Relaxed structures from a DFT study of an adlayer of TaCp on Al-terminated Al3Ta(110)

They can include metastable forms and reference structures, such as a clean host or a free molecule. Learned potentials proposed many of the starting structures, and made any amorphous part.

A slab (Al88C40H40Ta32), relaxed in rev-vdW-DF2 with the first 64 atoms held:
200
Lattice="13.8361 0 0 -3.2695 13.4442 0 0 0 27.5" pbc="T T F"
Al 2.39 0.84 6
Al 9.308 0.84 6
Al 0.252 2.521 6
Al 7.17 2.521 6
Al 5.032 4.201 6
Al 11.95 4.201 6
Al 2.893 5.882 6
Al 9.811 5.882 6
Al 0.755 7.562 6
Al 7.673 7.562 6
Al -1.383 9.243 6
Al 5.535 9.243 6
Al 3.397 10.923 6
Al 10.315 10.923 6
Al 1.259 12.604 6
Al 8.177 12.604 6
Al 0 0 7.36
Ta 6.918 0 7.36
Al 4.78 1.681 7.36
Ta 11.698 1.681 7.36
Ta 2.642 3.361 7.36
Al 9.56 3.361 7.36
Al 0.503 5.042 7.36
Ta 7.421 5.042 7.36
Ta -1.635 6.722 7.36
Al 5.283 6.722 7.36
Ta 3.145 8.403 7.36
Al 10.063 8.403 7.36
Al 1.007 10.083 7.36
Ta 7.925 10.083 7.36
Ta -1.131 11.764 7.36
Al 5.787 11.764 7.36
Al 2.39 0.84 8.72
Al 9.308 0.84 8.72
Al 0.252 2.521 8.72
Al 7.17 2.521 8.72
Al 5.032 4.201 8.72
Al 11.95 4.201 8.72
Al 2.893 5.882 8.72
Al 9.811 5.882 8.72
Al 0.755 7.562 8.72
Al 7.673 7.562 8.72
Al -1.383 9.243 8.72
Al 5.535 9.243 8.72
Al 3.397 10.923 8.72
Al 10.315 10.923 8.72
Al 1.259 12.604 8.72
Al 8.177 12.604 8.72
Ta 0 0 10.079
Al 6.918 0 10.079
Ta 4.78 1.681 10.079
Al 11.698 1.681 10.079
Al 2.642 3.361 10.079
Ta 9.56 3.361 10.079
Ta 0.503 5.042 10.079
Al 7.421 5.042 10.079
Al -1.635 6.722 10.079
Ta 5.283 6.722 10.079
Al 3.145 8.403 10.079
Ta 10.063 8.403 10.079
Ta 1.007 10.083 10.079
Al 7.925 10.083 10.079
Al -1.131 11.764 10.079
Ta 5.787 11.764 10.079
Al 9.315 0.843 11.435
Al 7.187 2.528 11.443
Al 11.948 4.194 11.435
Al 2.89 5.865 11.402
Al 9.808 5.863 11.445
Al 0.755 7.541 11.397
Al 5.551 9.25 11.402
Al 3.418 10.928 11.397
Al 2.375 0.827 11.463
Al 0.253 2.529 11.473
Al 5.03 4.202 11.452
Al 7.672 7.563 11.453
Al -1.386 9.241 11.468
Al 10.324 10.941 11.462
Al 1.259 12.606 11.469
Al 8.169 12.601 11.474
Ta 2.661 3.336 12.747
Ta 7.371 5.081 12.718
Ta 3.148 8.4 12.742
Al 1.018 10.073 12.73
Ta 7.954 10.07 12.747
Ta 6.938 0.009 12.76
Al 4.797 1.658 12.779
Ta 11.692 1.685 12.801
Ta 12.196 6.7 12.761
Al 10.087 8.389 12.779
Ta -1.125 11.759 12.783
Al 5.261 6.739 12.912
Al -3.268 13.443 12.948
Al 0.512 5.027 13.031
Al 5.802 11.757 13.03
Al 9.506 3.402 13.17
Al 0.715 7.633 14.037
Al 3.317 10.945 14.037
Al 2.905 5.927 14.06
Al 5.494 9.219 14.059
Al 9.155 0.776 14.167
Al 2.426 0.9 14.249
Al 0.15 2.484 14.248
Al 7.106 2.491 14.198
Al 5.013 4.211 14.225
Al 11.973 4.364 14.168
Al 9.818 5.949 14.204
Al 7.661 7.576 14.227
Al 10.264 10.875 14.244
Al 8.187 12.71 14.248
Al -1.389 9.237 14.282
Al 1.26 12.61 14.285
Ta 10.937 2.275 15.445
Ta 7.524 4.946 15.417
Ta 4.774 1.735 15.533
Ta 2.451 3.612 15.522
Ta 10.011 8.4 15.531
Ta 1.091 10.015 15.463
Ta 7.635 10.206 15.522
Ta -1.174 11.789 15.556
H 13.614 0.171 16.062
H -1.253 6.765 16.147
H 5.178 6.796 16.146
H 3.7 13.063 16.148
H 0.916 6.184 16.332
H 2.431 7.326 16.262
H 4.018 9.343 16.259
H 4.771 11.085 16.329
C 6.318 0.261 16.733
H -0.369 3.967 16.725
C 5.919 6.216 16.699
C 11.804 7.244 16.732
C 2.189 8.258 16.748
C 3.057 9.36 16.747
H 6.619 12.859 16.728
C -2.802 13.073 16.71
C 1.348 5.327 16.833
C 5.705 10.867 16.831
H 7.581 7.659 16.942
H 2.139 1.071 16.964
H 7.556 2.087 16.97
H 4.907 4.263 16.956
H 10.321 5.607 16.959
H -1.255 9.305 16.996
H 10.025 11.112 16.971
H 1.227 12.462 16.987
C 0.643 4.131 17.06
C 5.776 4.876 17.139
C 7.19 6.671 17.129
C 6.699 11.836 17.062
C 1.708 0.111 17.206
C 6.624 1.573 17.163
C 10.599 6.635 17.154
C -2.047 8.594 17.168
C 10.856 11.757 17.211
C 1.73 13.4 17.162
H 11.695 0.026 17.419
H 13.3 2.069 17.42
C 2.648 5.202 17.402
C 6.134 9.633 17.399
C 11.355 1.049 17.464
C 12.226 2.158 17.465
H 3.409 5.971 17.469
C 1.022 8.602 17.473
H 5.568 8.712 17.463
C 2.448 10.414 17.471
C 10.017 1.526 17.574
C 10.081 2.947 17.637
C 11.446 3.345 17.575
H 9.124 0.926 17.708
H 11.818 4.355 17.709
H 0.208 7.932 17.72
H 2.907 11.363 17.717
C 1.491 3.25 17.783
H 9.239 3.608 17.772
C 6.971 4.495 17.789
C 7.844 5.602 17.784
C 7.755 11.22 17.786
C 4.488 1.082 17.855
C 5.49 2.069 17.861
C 9.848 7.617 17.855
C 10.571 8.823 17.858
C 1.172 9.951 17.911
C 2.732 3.909 17.983
C 7.409 9.858 17.982
C -1.855 11.437 18.008
C -0.985 12.539 18.005
H 1.223 2.288 18.202
H 8.625 11.709 18.208
H 7.199 3.574 18.304
H 8.795 5.599 18.294
H 3.55 1.173 18.385
H 5.405 2.988 18.414
H 8.933 7.481 18.405
H 10.26 9.711 18.39
H 3.551 3.538 18.585
H 7.962 9.149 18.584
H -1.688 10.533 18.58
H 0.5 10.481 18.575
H -0.067 12.589 18.574

A slab (Al88C45H45Ta33), relaxed in rev-vdW-DF2 with the first 64 atoms held:
211
Lattice="13.8361 0 0 -3.2695 13.4442 0 0 0 27.5" pbc="T T F"
Al 2.39 0.84 6
Al 9.308 0.84 6
Al 0.252 2.521 6
Al 7.17 2.521 6
Al 5.032 4.201 6
Al 11.95 4.201 6
Al 2.893 5.882 6
Al 9.811 5.882 6
Al 0.755 7.562 6
Al 7.673 7.562 6
Al -1.383 9.243 6
Al 5.535 9.243 6
Al 3.397 10.923 6
Al 10.315 10.923 6
Al 1.259 12.604 6
Al 8.177 12.604 6
Al 0 0 7.36
Ta 6.918 0 7.36
Al 4.78 1.681 7.36
Ta 11.698 1.681 7.36
Ta 2.642 3.361 7.36
Al 9.56 3.361 7.36
Al 0.503 5.042 7.36
Ta 7.421 5.042 7.36
Ta -1.635 6.722 7.36
Al 5.283 6.722 7.36
Ta 3.145 8.403 7.36
Al 10.063 8.403 7.36
Al 1.007 10.083 7.36
Ta 7.925 10.083 7.36
Ta -1.131 11.764 7.36
Al 5.787 11.764 7.36
Al 2.39 0.84 8.72
Al 9.308 0.84 8.72
Al 0.252 2.521 8.72
Al 7.17 2.521 8.72
Al 5.032 4.201 8.72
Al 11.95 4.201 8.72
Al 2.893 5.882 8.72
Al 9.811 5.882 8.72
Al 0.755 7.562 8.72
Al 7.673 7.562 8.72
Al -1.383 9.243 8.72
Al 5.535 9.243 8.72
Al 3.397 10.923 8.72
Al 10.315 10.923 8.72
Al 1.259 12.604 8.72
Al 8.177 12.604 8.72
Ta 0 0 10.079
Al 6.918 0 10.079
Ta 4.78 1.681 10.079
Al 11.698 1.681 10.079
Al 2.642 3.361 10.079
Ta 9.56 3.361 10.079
Ta 0.503 5.042 10.079
Al 7.421 5.042 10.079
Al -1.635 6.722 10.079
Ta 5.283 6.722 10.079
Al 3.145 8.403 10.079
Ta 10.063 8.403 10.079
Ta 1.007 10.083 10.079
Al 7.925 10.083 10.079
Al -1.131 11.764 10.079
Ta 5.787 11.764 10.079
Al 2.412 0.86 11.425
Al 0.24 2.529 11.439
Al 7.15 2.519 11.415
Al 5.033 4.211 11.447
Al 11.961 4.186 11.441
Al 2.884 5.875 11.418
Al 9.821 5.898 11.413
Al 0.737 7.561 11.395
Al 7.677 7.562 11.424
Al 5.533 9.224 11.41
Al 10.322 10.921 11.406
Al 1.259 12.608 11.426
Al 9.311 0.83 11.458
Al -1.367 9.26 11.512
Al 3.377 10.913 11.495
Al 8.18 12.609 11.492
Al 9.584 3.33 12.737
Ta 7.454 5.022 12.682
Ta 3.103 8.347 12.726
Al 0.019 0.044 12.76
Ta 6.898 0.032 12.767
Ta 11.692 1.663 12.839
Ta 2.663 3.416 12.77
Ta 12.161 6.74 12.764
Ta 7.877 10.068 12.813
Al 5.737 11.737 12.794
Ta -1.107 11.796 12.787
Al 0.504 5.04 12.919
Al 5.295 6.677 12.946
Al 4.797 1.764 13.029
Al 1.056 10.114 13.033
Al 10.072 8.476 13.072
Al 10.269 11.067 14.037
Al 2.333 0.932 14.091
Al 0.305 2.594 14.115
Al 7.232 2.553 14.098
Al 11.916 4.252 14.125
Al 9.828 5.883 14.077
Al 0.53 7.459 14.062
Al 7.67 7.547 14.102
Al 5.364 9.177 14.063
Al 1.291 12.735 14.079
Al 5.043 4.245 14.248
Al 2.912 5.958 14.156
Al 9.269 0.714 14.253
Al -1.36 9.434 14.319
Al 8.189 12.649 14.296
Al 3.416 11.035 14.425
Ta 9.632 3.239 15.377
Ta 2.467 8.514 15.402
Ta 13.745 0.224 15.468
Ta 7.422 5.122 15.495
Ta 6.069 11.308 15.455
H 4.409 11.9 15.752
H -0.875 12.22 15.843
H 2.812 3.239 16.122
H 1.177 4.27 16.07
H -1.032 5.669 16.115
Ta 0.939 10.787 16.053
Ta 12.413 2.651 16.201
H 2.569 5.493 16.209
C 9.284 1.313 16.258
H 4.986 1.751 16.388
C 2.879 6.54 16.379
H 7.274 8.591 16.425
H 10.832 10.725 16.423
C -1.671 12.488 16.54
H 11.466 0.955 16.61
Ta -0.152 8.368 16.605
H 10.535 8.919 16.595
H 8.821 10.739 16.596
H 4.997 7.187 16.651
C 0.38 4.114 16.79
C -0.832 4.845 16.796
C 6.979 9.55 16.842
C -2.847 11.738 16.767
H 3.205 12.757 16.768
H 11.241 6.435 16.939
H 7.215 0.953 16.965
C 10.522 1.639 16.995
C 3.419 3.217 17.026
H 9.265 6.918 17.045
C 7.806 10.686 16.959
C 1.486 0.282 17.234
C 8.266 1.068 17.216
C 4.58 2.4 17.164
Ta 5.29 4.673 17.166
C 8.762 4.696 17.176
C 4.194 6.626 17.177
H 2.232 1.069 17.261
C 8.559 6.13 17.275
H 0.924 6.445 17.333
C 1.763 7.174 17.254
C 11.306 8.604 17.295
C 2.442 12.205 17.299
H 4.027 0.204 17.41
H 9.739 4.189 17.377
C 5.704 9.876 17.381
C 11.663 7.255 17.504
H 4.887 9.173 17.486
C 7.051 11.729 17.575
C 10.144 12.499 17.608
C 1.154 12.672 17.637
C 7.49 4.119 17.726
C 0.333 3.166 17.837
H 3.446 10.247 17.765
C 2.566 10.868 17.78
C 5.753 11.228 17.836
H 7.373 12.737 17.808
C 0.225 0.277 17.899
C 12.203 4.345 17.865
C 7.274 6.355 17.85
H 7.549 3.074 18.008
H 9.211 12.188 18.05
H 1.137 2.506 18.118
H 6.908 7.356 18.071
C 3.242 3.942 18.239
H 11.249 4.729 18.204
C -1.782 9.399 18.209
C 0.476 11.643 18.331
H 4.957 11.788 18.314
C 10.164 1.506 18.4
H -1.889 10.462 18.355
C 1.35 10.53 18.427
C 8.817 1.157 18.511
C 5.09 2.6 18.474
C 12.923 3.299 18.498
H 2.474 4.681 18.451
C -1.212 7.202 18.549
C 3.786 7.216 18.477
C 2.454 7.445 18.548
H -0.151 0.984 18.624
C 6.8 5.156 18.567
H -0.519 11.725 18.75
H 5.968 2.121 18.896
H -0.742 6.314 18.957
C -0.981 8.525 18.984
H 1.19 9.617 18.977
C 4.277 3.561 19.13
H 10.849 1.6 19.241
H 4.491 7.412 19.29
H 8.275 1.016 19.448
H 12.594 2.74 19.37
H 1.941 7.789 19.448
H 6.725 5.122 19.663
H -0.351 8.809 19.822
H 4.431 3.952 20.132

A slab (Al88C45H45Ta33), relaxed in rev-vdW-DF2 with the first 64 atoms held:
211
Lattice="13.8361 0 0 -3.2695 13.4442 0 0 0 27.5" pbc="T T F"
Al 2.39 0.84 6
Al 9.308 0.84 6
Al 0.252 2.521 6
Al 7.17 2.521 6
Al 5.032 4.201 6
Al 11.95 4.201 6
Al 2.893 5.882 6
Al 9.811 5.882 6
Al 0.755 7.562 6
Al 7.673 7.562 6
Al -1.383 9.243 6
Al 5.535 9.243 6
Al 3.397 10.923 6
Al 10.315 10.923 6
Al 1.259 12.604 6
Al 8.177 12.604 6
Al 0 0 7.36
Ta 6.918 0 7.36
Al 4.78 1.681 7.36
Ta 11.698 1.681 7.36
Ta 2.642 3.361 7.36
Al 9.56 3.361 7.36
Al 0.503 5.042 7.36
Ta 7.421 5.042 7.36
Ta -1.635 6.722 7.36
Al 5.283 6.722 7.36
Ta 3.145 8.403 7.36
Al 10.063 8.403 7.36
Al 1.007 10.083 7.36
Ta 7.925 10.083 7.36
Ta -1.131 11.764 7.36
Al 5.787 11.764 7.36
Al 2.39 0.84 8.72
Al 9.308 0.84 8.72
Al 0.252 2.521 8.72
Al 7.17 2.521 8.72
Al 5.032 4.201 8.72
Al 11.95 4.201 8.72
Al 2.893 5.882 8.72
Al 9.811 5.882 8.72
Al 0.755 7.562 8.72
Al 7.673 7.562 8.72
Al -1.383 9.243 8.72
Al 5.535 9.243 8.72
Al 3.397 10.923 8.72
Al 10.315 10.923 8.72
Al 1.259 12.604 8.72
Al 8.177 12.604 8.72
Ta 0 0 10.079
Al 6.918 0 10.079
Ta 4.78 1.681 10.079
Al 11.698 1.681 10.079
Al 2.642 3.361 10.079
Ta 9.56 3.361 10.079
Ta 0.503 5.042 10.079
Al 7.421 5.042 10.079
Al -1.635 6.722 10.079
Ta 5.283 6.722 10.079
Al 3.145 8.403 10.079
Ta 10.063 8.403 10.079
Ta 1.007 10.083 10.079
Al 7.925 10.083 10.079
Al -1.131 11.764 10.079
Ta 5.787 11.764 10.079
Al 2.401 0.86 11.407
Al 9.312 0.856 11.445
Al 0.23 2.53 11.449
Al 7.16 2.518 11.38
Al 2.89 5.877 11.427
Al 9.823 5.881 11.386
Al 0.741 7.554 11.408
Al 7.687 7.563 11.414
Al 5.533 9.223 11.399
Al 10.319 10.923 11.39
Al 1.258 12.611 11.412
Al 8.171 12.628 11.446
Al 5.032 4.21 11.462
Al 11.943 4.179 11.468
Al -1.367 9.254 11.514
Al 3.379 10.911 11.51
Ta 7.466 5.022 12.697
Ta 3.112 8.354 12.74
Al 0.025 0.032 12.797
Ta 6.9 0.047 12.804
Ta 2.656 3.417 12.779
Ta 12.139 6.715 12.781
Ta 7.887 10.099 12.775
Ta -1.094 11.789 12.759
Al 5.748 11.771 12.75
Ta 11.685 1.655 12.856
Al 9.583 3.338 12.905
Al 0.493 5.036 12.92
Al 4.78 1.778 13.036
Al 5.311 6.684 13.027
Al 10.073 8.484 13.062
Al 1.055 10.108 13.058
Al 2.34 0.93 14.042
Al 7.124 2.6 13.989
Al 9.78 5.925 14.026
Al 5.385 9.254 14.032
Al 10.32 11.028 14.013
Al 1.263 12.732 14.046
Al 9.242 0.75 14.135
Al 0.308 2.572 14.139
Al 0.506 7.458 14.094
Al 7.642 7.685 14.079
Al 8.197 12.521 14.139
Al 11.923 4.235 14.182
Al 2.885 5.967 14.167
Al 5.009 4.266 14.293
Al -1.362 9.422 14.33
Al 3.402 11.051 14.45
Ta 2.46 8.507 15.428
Ta 6.053 11.488 15.417
Ta 13.564 0.217 15.548
Ta 7.318 5.428 15.461
H 8.681 2.841 15.716
H -0.955 12.218 15.669
H 1.316 4.284 15.875
Ta 0.967 10.843 16.067
H -0.872 5.77 16.212
Ta 10.663 0.504 16.334
Ta 12.601 2.721 16.282
H 3.164 3.217 16.31
H 2.6 5.492 16.325
H 6.999 8.647 16.279
C 9.161 2.164 16.434
C 2.849 6.558 16.424
H 10.819 10.706 16.388
C -1.694 12.474 16.427
H 8.756 10.663 16.478
H 3.31 12.742 16.541
H 4.902 7.393 16.554
H 5.52 1.989 16.661
C 0.585 4.143 16.667
Ta -0.127 8.454 16.658
C 6.809 9.617 16.726
C -2.847 11.718 16.728
C -0.599 4.924 16.839
H 9.946 5.091 16.833
H 8.996 7.642 16.825
H 10.597 8.99 16.752
C 7.73 10.679 16.819
H 10.771 3.578 16.901
H 4.167 0.401 17.028
C 8.928 5.404 17.038
C 8.438 6.738 17.046
H 7.526 0.766 17.074
H 2.262 1.029 17.124
C 10.394 2.548 17.113
C 4.179 6.797 17.148
C 1.512 0.246 17.152
C 3.768 3.281 17.215
H 11.294 6.507 17.156
C 2.52 12.327 17.163
C 8.484 1.224 17.288
Ta 5.466 4.963 17.342
C 1.748 7.217 17.293
C 5.586 10.013 17.325
C 5.021 2.615 17.397
H 0.933 6.48 17.431
C 11.381 8.691 17.44
H 4.726 9.362 17.416
C 7.047 11.792 17.446
C 1.242 12.891 17.4
C 0.618 3.166 17.702
C 7.895 4.578 17.682
C 7.142 6.697 17.701
C 11.736 7.345 17.677
C 10.218 12.444 17.674
C 2.574 11.068 17.826
C 5.705 11.348 17.768
C 0.332 0.217 17.941
H 1.428 2.486 17.905
H 3.409 10.397 17.906
H 8.113 3.553 17.963
C 12.571 4.433 18
H 6.638 7.619 17.981
H 7.582 12.609 17.991
C 0.511 11.987 18.215
H 9.368 12.06 18.222
C -1.669 9.514 18.298
H 4.947 11.928 18.28
C 9.269 1.006 18.429
C 10.461 1.773 18.356
C 3.485 4.016 18.401
H 11.632 4.796 18.41
C 3.791 7.42 18.448
H -1.751 10.585 18.41
C -0.524 3.352 18.525
C 1.336 10.867 18.48
H 2.628 4.661 18.573
C 7.067 5.477 18.562
C 2.455 7.591 18.551
H -0.485 12.15 18.607
H 0.013 0.946 18.672
C 5.485 2.924 18.703
C -1.107 7.321 18.689
H 11.194 1.874 19.148
H 6.423 2.587 19.139
H -0.617 6.447 19.105
C -0.847 8.654 19.069
H 1.12 10.039 19.134
H 9.046 0.289 19.219
H 4.512 7.698 19.222
C 4.549 3.798 19.314
H 13.072 2.795 19.427
H 1.948 7.982 19.434
H 7.147 5.489 19.658
H -0.188 8.95 19.878
H 4.644 4.246 20.301

A slab (Al88C45H45Ta33), relaxed in rev-vdW-DF2 with the first 64 atoms held:
211
Lattice="13.8361 0 0 -3.2695 13.4442 0 0 0 27.5" pbc="T T F"
Al 2.39 0.84 6
Al 9.308 0.84 6
Al 0.252 2.521 6
Al 7.17 2.521 6
Al 5.032 4.201 6
Al 11.95 4.201 6
Al 2.893 5.882 6
Al 9.811 5.882 6
Al 0.755 7.562 6
Al 7.673 7.562 6
Al -1.383 9.243 6
Al 5.535 9.243 6
Al 3.397 10.923 6
Al 10.315 10.923 6
Al 1.259 12.604 6
Al 8.177 12.604 6
Al 0 0 7.36
Ta 6.918 0 7.36
Al 4.78 1.681 7.36
Ta 11.698 1.681 7.36
Ta 2.642 3.361 7.36
Al 9.56 3.361 7.36
Al 0.503 5.042 7.36
Ta 7.421 5.042 7.36
Ta -1.635 6.722 7.36
Al 5.283 6.722 7.36
Ta 3.145 8.403 7.36
Al 10.063 8.403 7.36
Al 1.007 10.083 7.36
Ta 7.925 10.083 7.36
Ta -1.131 11.764 7.36
Al 5.787 11.764 7.36
Al 2.39 0.84 8.72
Al 9.308 0.84 8.72
Al 0.252 2.521 8.72
Al 7.17 2.521 8.72
Al 5.032 4.201 8.72
Al 11.95 4.201 8.72
Al 2.893 5.882 8.72
Al 9.811 5.882 8.72
Al 0.755 7.562 8.72
Al 7.673 7.562 8.72
Al -1.383 9.243 8.72
Al 5.535 9.243 8.72
Al 3.397 10.923 8.72
Al 10.315 10.923 8.72
Al 1.259 12.604 8.72
Al 8.177 12.604 8.72
Ta 0 0 10.079
Al 6.918 0 10.079
Ta 4.78 1.681 10.079
Al 11.698 1.681 10.079
Al 2.642 3.361 10.079
Ta 9.56 3.361 10.079
Ta 0.503 5.042 10.079
Al 7.421 5.042 10.079
Al -1.635 6.722 10.079
Ta 5.283 6.722 10.079
Al 3.145 8.403 10.079
Ta 10.063 8.403 10.079
Ta 1.007 10.083 10.079
Al 7.925 10.083 10.079
Al -1.131 11.764 10.079
Ta 5.787 11.764 10.079
Al 2.406 0.862 11.425
Al 9.316 0.854 11.444
Al 0.23 2.527 11.442
Al 7.163 2.523 11.381
Al 2.889 5.887 11.424
Al 9.816 5.878 11.388
Al 0.736 7.553 11.427
Al 7.684 7.562 11.418
Al 5.532 9.23 11.404
Al 10.321 10.916 11.391
Al 1.25 12.61 11.418
Al 8.171 12.62 11.449
Al 5.03 4.217 11.458
Al 11.94 4.173 11.473
Al -1.366 9.253 11.508
Al 3.384 10.919 11.473
Ta 7.46 5.022 12.697
Ta 3.108 8.386 12.736
Al 0.031 0.023 12.773
Ta 6.905 0.053 12.791
Ta 2.654 3.432 12.768
Ta 12.136 6.703 12.77
Ta 7.887 10.085 12.77
Ta -1.102 11.776 12.786
Al 5.755 11.759 12.758
Ta 11.685 1.641 12.857
Al 9.582 3.333 12.906
Al 0.486 5.03 12.931
Al 4.781 1.797 13.017
Al 5.305 6.69 13.005
Al 10.055 8.459 13.051
Al 1.029 10.101 13.097
Al 7.123 2.603 13.999
Al 9.783 5.91 14.031
Al 10.297 10.993 14.01
Al 9.243 0.742 14.14
Al 2.363 0.951 14.086
Al 0.314 2.542 14.111
Al 7.64 7.665 14.094
Al 5.393 9.231 14.052
Al 8.213 12.513 14.145
Al 1.295 12.782 14.058
Al 11.925 4.208 14.2
Al 2.864 6.026 14.157
Al 0.445 7.411 14.174
Al 4.994 4.281 14.284
Al -1.414 9.318 14.344
Al 3.418 11.061 14.286
H -1.169 12.018 15.251
Ta 2.398 8.594 15.381
Ta 6.062 11.46 15.444
Ta 13.72 0.097 15.494
Ta 7.314 5.383 15.471
H 8.664 2.784 15.725
H 1.402 4.156 15.822
Ta 0.529 10.977 15.96
H 3.146 3.12 16.22
H 2.529 5.594 16.225
Ta 10.656 0.465 16.335
Ta 12.64 2.607 16.259
H -0.749 5.646 16.271
H 6.998 8.599 16.347
C -1.552 12.12 16.34
C 9.166 2.118 16.439
C 2.829 6.643 16.409
H 10.724 10.526 16.371
H 8.753 10.62 16.493
H 5.474 1.865 16.581
C 0.678 3.98 16.615
H 10.522 8.766 16.593
C 11.002 11.536 16.635
H 3.271 12.404 16.555
H 4.907 7.33 16.675
H 10.817 3.528 16.847
Ta -0.193 8.507 16.773
C 6.813 9.574 16.785
C 7.733 10.639 16.847
C -0.478 4.777 16.862
H 9.907 5.02 16.917
H 8.949 7.57 16.921
H 2.553 0.673 16.965
H 11.411 6.33 16.958
C -1.55 13.421 16.973
H 7.562 0.681 17.092
C 10.406 2.519 17.099
C 3.738 3.176 17.131
C 8.885 5.331 17.097
C 8.396 6.662 17.125
C 2.46 11.924 17.102
C 4.144 6.718 17.193
C 8.512 1.165 17.302
C 4.981 2.497 17.32
Ta 5.42 4.86 17.301
C 1.729 7.267 17.302
C 11.271 8.503 17.334
H 3.154 9.784 17.251
C 2.34 10.514 17.317
H 0.885 6.543 17.361
C 5.602 9.977 17.401
C 11.73 7.179 17.55
C 7.059 11.763 17.464
C 0.722 2.956 17.602
H 4.764 9.312 17.569
C 10.338 12.347 17.592
H 4.425 0.18 17.685
H 1.526 2.253 17.728
C 7.837 4.491 17.696
C 7.088 6.611 17.745
C 1.345 12.557 17.695
C 0.569 0.054 17.814
C 5.716 11.321 17.808
H 8.054 3.463 17.964
C 12.713 4.25 18.021
H 6.575 7.528 18.027
H 7.614 12.579 17.995
C 1.127 10.289 18.072
H 9.463 12.064 18.161
C 10.489 1.763 18.35
C 3.444 3.901 18.321
C -1.944 9.344 18.305
C 0.514 11.568 18.282
H 4.956 11.895 18.329
C 9.314 0.974 18.439
C -0.386 3.13 18.475
H 2.587 4.547 18.49
H 11.788 4.609 18.465
C 3.75 7.24 18.528
H -2.118 10.4 18.452
H 0.355 0.798 18.567
C 5.436 2.796 18.634
C 6.985 5.372 18.57
C 2.419 7.468 18.612
C -1.213 7.194 18.654
H 0.962 9.386 18.665
H -0.419 11.754 18.805
H 11.228 1.88 19.134
H 6.368 2.453 19.077
H -0.672 6.35 19.07
C -1.126 8.521 19.122
H 9.116 0.259 19.238
C 4.495 3.666 19.245
H 4.458 7.416 19.343
H -0.614 2.53 19.352
H 1.908 7.785 19.526
H 7.029 5.358 19.669
H -0.545 8.855 19.979
H 4.583 4.104 20.237
